Relaxed structures: CdS0.3125Te0.6875/AlSb on AlSb(110)

Each layer is strained to the substrate's lattice, and an alloy is one quasirandom cell.

Bulk CdS0.3125Te0.6875, strained in its (110) plane (16 Cd, 5 S and 11 Te atoms), relaxed in r2SCAN+rVV10:
32
Lattice="8.7186 0 0 0 12.33 0 0 0 9.1603" pbc="T T T"
Cd 4.372 0.075 1.138
S 2.195 4.631 1.216
S 6.529 4.581 1.196
Cd 8.702 5.917 1.162
Te 2.156 10.743 1.204
Te 6.566 10.747 1.206
Cd 8.705 0.198 1.324
Cd 4.386 6.008 1.301
Cd 2.029 3.134 3.276
Te 4.389 1.668 3.405
S 8.675 1.673 3.409
Cd 6.673 3.273 3.426
S 4.386 7.499 3.402
Te 8.7 7.557 3.409
Cd 2.356 9.041 3.437
Cd 6.369 9.084 3.425
Cd 0.005 0.24 5.541
Cd 4.507 6.127 5.56
Cd 4.349 0.129 5.722
Te 2.191 4.566 5.683
S 6.519 4.558 5.673
Cd 8.563 6.044 5.724
Te 2.156 10.755 5.659
Te 6.558 10.771 5.661
Te 8.687 1.626 8.036
Te 4.396 1.67 8.036
Cd 6.547 3.44 8.021
Te 4.386 7.5 8.037
Cd 2.187 9.235 8.006
Cd 6.539 9.279 8.017
Te 8.7 7.533 8.053
Cd 2.175 3.319 8.199

A superlattice of the two layers (32 Al, 32 Cd, 10 S, 32 Sb and 22 Te atoms), relaxed in r2SCAN:
128
Lattice="8.7186 0 0 0 12.33 0 0 0 35.7578" pbc="T T T"
Cd 8.709 5.909 0.872
Cd 4.358 0.009 0.964
S 2.189 4.468 1.016
S 6.536 4.446 1.08
Cd 4.378 5.999 1.079
Te 6.56 10.625 1.14
Cd 8.711 0.141 1.22
Te 2.156 10.612 1.199
Cd 2.047 2.972 3.146
Te 4.391 1.481 3.347
S 4.397 7.291 3.345
Te 8.693 7.313 3.311
Cd 6.38 8.882 3.335
S 8.681 1.529 3.383
Cd 6.66 3.102 3.366
Cd 2.348 8.805 3.38
Cd 0.009 0.073 5.493
Cd 4.498 5.946 5.52
Te 2.192 4.373 5.589
S 6.521 4.39 5.615
Te 2.152 10.569 5.576
Te 6.56 10.595 5.564
Cd 8.574 5.867 5.674
Cd 4.342 12.281 5.685
Cd 2.183 9.075 7.943
Cd 6.541 9.117 7.935
Te 8.686 1.443 7.989
Te 4.395 1.48 8.012
Cd 6.547 3.254 7.956
Te 4.384 7.34 7.983
Te 8.7 7.361 8.006
Cd 2.174 3.137 8.123
S 6.53 4.414 10.287
S 2.192 4.464 10.297
Cd 8.698 5.768 10.301
Te 2.155 10.566 10.315
Te 6.567 10.558 10.313
Cd 4.375 12.232 10.3
Cd 8.699 0.023 10.441
Cd 4.387 5.841 10.403
Cd 2.046 2.988 12.37
S 8.682 1.527 12.505
Cd 6.666 3.118 12.52
S 4.385 7.302 12.527
Cd 2.354 8.843 12.532
Cd 6.373 8.885 12.533
Te 4.391 1.496 12.58
Te 8.701 7.346 12.592
Cd 0.002 0.021 14.581
Cd 4.494 5.953 14.717
Te 2.15 10.558 14.75
Te 2.185 4.383 14.81
S 6.532 4.411 14.769
Te 6.562 10.569 14.77
Cd 4.348 12.237 14.883
Cd 8.578 5.896 14.978
Te 8.676 1.396 17.108
Cd 6.55 3.285 17.097
Te 4.382 7.519 17.121
Te 4.399 1.437 17.241
Te 8.7 7.549 17.248
Cd 2.162 3.124 17.325
Cd 2.192 9.307 17.274
Cd 6.529 9.348 17.309
Al 4.366 0.106 19.527
Al 8.71 0.112 19.456
Sb 6.538 4.749 19.454
Sb 2.18 4.774 19.521
Al 8.709 6.249 19.543
Al 4.368 6.259 19.47
Sb 2.179 10.948 19.483
Sb 6.539 10.944 19.533
Sb 0.004 1.708 21.606
Sb 4.355 1.711 21.647
Al 6.538 3.236 21.64
Sb 0.002 7.883 21.641
Sb 4.357 7.878 21.601
Al 2.18 3.249 21.682
Al 2.179 9.422 21.656
Al 6.539 9.409 21.687
Al 0.001 0.164 23.801
Al 4.359 0.161 23.821
Sb 6.539 4.785 23.82
Al 0 6.324 23.808
Al 4.359 6.328 23.79
Sb 2.18 10.95 23.842
Sb 2.18 4.789 23.854
Sb 6.539 10.954 23.854
Sb 0 1.711 25.989
Sb 4.36 1.715 25.989
Al 2.18 3.253 26.033
Al 6.54 3.256 26.016
Sb 4.361 7.86 25.984
Sb 8.718 7.863 25.983
Al 2.18 9.402 26.015
Al 6.539 9.403 26.021
Al 0 0.166 28.171
Al 4.36 0.163 28.152
Sb 2.179 4.785 28.22
Sb 6.54 4.782 28.216
Al 0 6.326 28.157
Al 4.36 6.329 28.175
Sb 2.18 10.955 28.187
Sb 6.539 10.957 28.187
Sb 4.361 1.692 30.327
Sb 0 7.893 30.306
Sb 4.361 7.885 30.347
Sb 0 1.688 30.367
Al 2.181 3.227 30.398
Al 6.539 3.231 30.407
Al 2.181 9.431 30.38
Al 6.539 9.431 30.373
Al -0.001 6.307 32.431
Al 4.361 0.193 32.523
Al 4.361 6.31 32.498
Al 0 0.19 32.582
Sb 2.178 4.783 32.569
Sb 6.542 4.778 32.596
Sb 2.183 10.967 32.581
Sb 6.538 10.967 32.569
Sb 4.358 1.782 34.645
Sb 0.005 7.782 34.608
Al 6.545 9.278 34.635
Sb 0.003 1.761 34.743
Sb 4.356 7.78 34.703
Al 2.175 9.295 34.666
Al 2.181 3.28 34.795
Al 6.539 3.273 34.839
